Relaxed crystal structures

YPS4 (I41/acd), relaxed in HSE06:
{"group": "I4_1/acd", "origin": 2, "cell": {"a": 10.761, "c": 19.047}, "sites": [["Y", "8a", 0, 0.25, 0.375], ["Y", "8b", 0, 0.25, 0.125], ["P", "16e", 0.0375, 0, 0.25], ["S", "32g", 0.0648, 0.0039, 0.8395], ["S", "32g", 0.0882, 0.1147, 0.003]]}

AlPSe2S2 (P222), relaxed in HSE06:
{"group": "P222", "cell": {"a": 5.692, "b": 6.019, "c": 11.912}, "sites": [["Al", "1a", 0, 0, 0], ["Al", "1f", 0.5, 0, 0.5], ["P", "1b", 0.5, 0, 0], ["P", "1h", 0.5, 0.5, 0.5], ["Se", "4u", 0.2906, 0.2725, 0.3938], ["S", "4u", 0.2767, 0.1887, 0.9038]]}

AlPSe2S2 (P222), relaxed in r2SCAN:
{"group": "P222", "cell": {"a": 5.679, "b": 5.985, "c": 10.463}, "sites": [["Al", "1a", 0, 0, 0], ["Al", "1f", 0.5, 0, 0.5], ["P", "1b", 0.5, 0, 0], ["P", "1h", 0.5, 0.5, 0.5], ["Se", "4u", 0.2834, 0.2718, 0.3811], ["S", "4u", 0.2758, 0.193, 0.8914]]}

MoMn2P12 (C2/c), relaxed in HSE06:
{"group": "C2/c", "cell": {"a": 15.854, "b": 5.694, "c": 10.476, "beta": 115.85}, "sites": [["Mo", "4e", 0, 0.196, 0.25], ["Mn", "8f", 0.1807, 0.3084, 0.0454], ["P", "8f", 0.0337, 0.4553, 0.9267], ["P", "8f", 0.0614, 0.1411, 0.6664], ["P", "8f", 0.1163, 0.0538, 0.5038], ["P", "8f", 0.1526, 0.3247, 0.2403], ["P", "8f", 0.1782, 0.3247, 0.836], ["P", "8f", 0.2276, 0.3233, 0.5756]]}

PtSi3P2 (P1), relaxed in HSE06:
{"group": "P1", "cell": {"a": 4.849, "b": 5.477, "c": 8.08, "alpha": 91.4, "beta": 93.51, "gamma": 107.96}, "sites": [["Pt", "1a", 0, 0, 0], ["Pt", "1a", 0.1481, 0.2832, 0.4434], ["Si", "1a", 0.2052, 0.7362, 0.8391], ["Si", "1a", 0.3238, 0.038, 0.2464], ["Si", "1a", 0.5019, 0.3083, 0.6758], ["Si", "1a", 0.7095, 0.6154, 0.1123], ["Si", "1a", 0.8141, 0.2452, 0.1975], ["Si", "1a", 0.8162, 0.892, 0.5155], ["P", "1a", 0.34, 0.401, 0.9223], ["P", "1a", 0.4425, 0.68, 0.3283], ["P", "1a", 0.644, 0.9752, 0.7606], ["P", "1a", 0.944, 0.5535, 0.6056]]}

GaPSe2S2 (P222), relaxed in HSE06:
{"group": "P222", "cell": {"a": 5.781, "b": 6.099, "c": 11.674}, "sites": [["Ga", "1a", 0, 0, 0], ["Ga", "1f", 0.5, 0, 0.5], ["P", "1b", 0.5, 0, 0], ["P", "1h", 0.5, 0.5, 0.5], ["Se", "4u", 0.2934, 0.2743, 0.3921], ["S", "4u", 0.2792, 0.186, 0.9017]]}

GaPSe2S2 (P21/c), relaxed in HSE06:
{"group": "P2_1/c", "cell": {"a": 8.676, "b": 8.586, "c": 12.079, "beta": 129.81}, "sites": [["Ga", "4e", 0.1093, 0.0515, 0.8799], ["P", "4e", 0.8682, 0.7749, 0.8482], ["S", "4e", 0.223, 0.2591, 0.0328], ["S", "4e", 0.2551, 0.077, 0.7759], ["Se", "4e", 0.1978, 0.7894, -0.0218], ["Se", "4e", 0.7567, 0.9928, 0.7204]]}

AlPSe2S2 (C2), relaxed in HSE06:
{"group": "C2", "cell": {"a": 11.828, "b": 5.842, "c": 7.222, "beta": 125.14}, "sites": [["Al", "2a", 0, 0, 0], ["P", "2a", 0, 0.4893, 0], ["S", "4c", 0.1357, 0.2713, 0.9981], ["Se", "4c", 0.1041, 0.7219, 0.2955]]}

AlPSe4 (I222), relaxed in HSE06:
{"group": "I222", "cell": {"a": 6.006, "b": 6.717, "c": 10.271}, "sites": [["Al", "2a", 0, 0, 0], ["P", "2b", 0.5, 0, 0], ["Se", "8k", 0.2272, 0.3154, 0.3807]]}
